Relaxed structures: Sc3VRu4

Biaxial strain was applied to Sc3VRu4 in the (0001) plane. Positive strain is tensile. Indices refer to the conventional cell of the ordered crystal (R-3m). On the cubic axes of the simpler crystal in which Sc and V aren't told apart, (0001) is of the type {111}. The atoms and the rest of the lattice relaxed, so that the only stress is the imposed one.

Sc3VRu4 (R-3m), relaxed in PBEsol (VASP):
{"group": "R-3m", "cell": {"a": 4.407, "c": 21.57}, "sites": [["Ru", "6c", 0, 0, 0.1297], ["Ru", "6c", 0, 0, 0.3806], ["Sc", "3a", 0, 0, 0], ["Sc", "6c", 0, 0, 0.2498], ["V", "3b", 0, 0, 0.5]]}

Sc3VRu4 (R-3m), -1.5% biaxial strain in the (0001) plane, relaxed in r2SCAN (VASP):
{"group": "R-3m", "cell": {"a": 4.378, "c": 22.132}, "sites": [["Ru", "6c", 0, 0, 0.1301], ["Ru", "6c", 0, 0, 0.3803], ["Sc", "3a", 0, 0, 0], ["Sc", "6c", 0, 0, 0.2496], ["V", "3b", 0, 0, 0.5]]}

Sc3VRu4 (R-3m), -1.5% biaxial strain in the (0001) plane, relaxed in PBEsol (VASP):
{"group": "R-3m", "cell": {"a": 4.341, "c": 21.915}, "sites": [["Ru", "6c", 0, 0, 0.1299], ["Ru", "6c", 0, 0, 0.3801], ["Sc", "3a", 0, 0, 0], ["Sc", "6c", 0, 0, 0.2496], ["V", "3b", 0, 0, 0.5]]}

Sc3VRu4 (R-3m), -0.75% biaxial strain in the (0001) plane, relaxed in r2SCAN (VASP):
{"group": "R-3m", "cell": {"a": 4.411, "c": 21.953}, "sites": [["Ru", "6c", 0, 0, 0.13], ["Ru", "6c", 0, 0, 0.3805], ["Sc", "3a", 0, 0, 0], ["Sc", "6c", 0, 0, 0.2497], ["V", "3b", 0, 0, 0.5]]}

Sc3VRu4 (R-3m), -0.75% biaxial strain in the (0001) plane, relaxed in PBEsol (VASP):
{"group": "R-3m", "cell": {"a": 4.374, "c": 21.738}, "sites": [["Ru", "6c", 0, 0, 0.1298], ["Ru", "6c", 0, 0, 0.3803], ["Sc", "3a", 0, 0, 0], ["Sc", "6c", 0, 0, 0.2497], ["V", "3b", 0, 0, 0.5]]}

Sc3VRu4 (R-3m), +0.75% biaxial strain in the (0001) plane, relaxed in r2SCAN (VASP):
{"group": "R-3m", "cell": {"a": 4.478, "c": 21.622}, "sites": [["Ru", "6c", 0, 0, 0.1298], ["Ru", "6c", 0, 0, 0.381], ["Sc", "3a", 0, 0, 0], ["Sc", "6c", 0, 0, 0.2498], ["V", "3b", 0, 0, 0.5]]}

Sc3VRu4 (R-3m), +0.75% biaxial strain in the (0001) plane, relaxed in PBEsol (VASP):
{"group": "R-3m", "cell": {"a": 4.441, "c": 21.414}, "sites": [["Ru", "6c", 0, 0, 0.1295], ["Ru", "6c", 0, 0, 0.3808], ["Sc", "3a", 0, 0, 0], ["Sc", "6c", 0, 0, 0.2498], ["V", "3b", 0, 0, 0.5]]}

Sc3VRu4 (R-3m), +1.5% biaxial strain in the (0001) plane, relaxed in r2SCAN (VASP):
{"group": "R-3m", "cell": {"a": 4.511, "c": 21.471}, "sites": [["Ru", "6c", 0, 0, 0.1296], ["Ru", "6c", 0, 0, 0.3812], ["Sc", "3a", 0, 0, 0], ["Sc", "6c", 0, 0, 0.2499], ["V", "3b", 0, 0, 0.5]]}

Sc3VRu4 (R-3m), +1.5% biaxial strain in the (0001) plane, relaxed in PBEsol (VASP):
{"group": "R-3m", "cell": {"a": 4.474, "c": 21.266}, "sites": [["Ru", "6c", 0, 0, 0.1294], ["Ru", "6c", 0, 0, 0.381], ["Sc", "3a", 0, 0, 0], ["Sc", "6c", 0, 0, 0.2499], ["V", "3b", 0, 0, 0.5]]}

Sc3VRu4 (R-3m), +1.5% biaxial strain in the (0001) plane, other dimensions held, relaxed in r2SCAN (VASP):
{"group": "R-3m", "cell": {"a": 4.511, "c": 21.783}, "sites": [["Ru", "6c", 0, 0, 0.1299], ["Ru", "6c", 0, 0, 0.3813], ["Sc", "3a", 0, 0, 0], ["Sc", "6c", 0, 0, 0.2497], ["V", "3b", 0, 0, 0.5]]}

Sc3VRu4 (R-3m), +1.5% biaxial strain in the (0001) plane, other dimensions held, relaxed in PBEsol (VASP):
{"group": "R-3m", "cell": {"a": 4.474, "c": 21.57}, "sites": [["Ru", "6c", 0, 0, 0.1297], ["Ru", "6c", 0, 0, 0.3811], ["Sc", "3a", 0, 0, 0], ["Sc", "6c", 0, 0, 0.2497], ["V", "3b", 0, 0, 0.5]]}
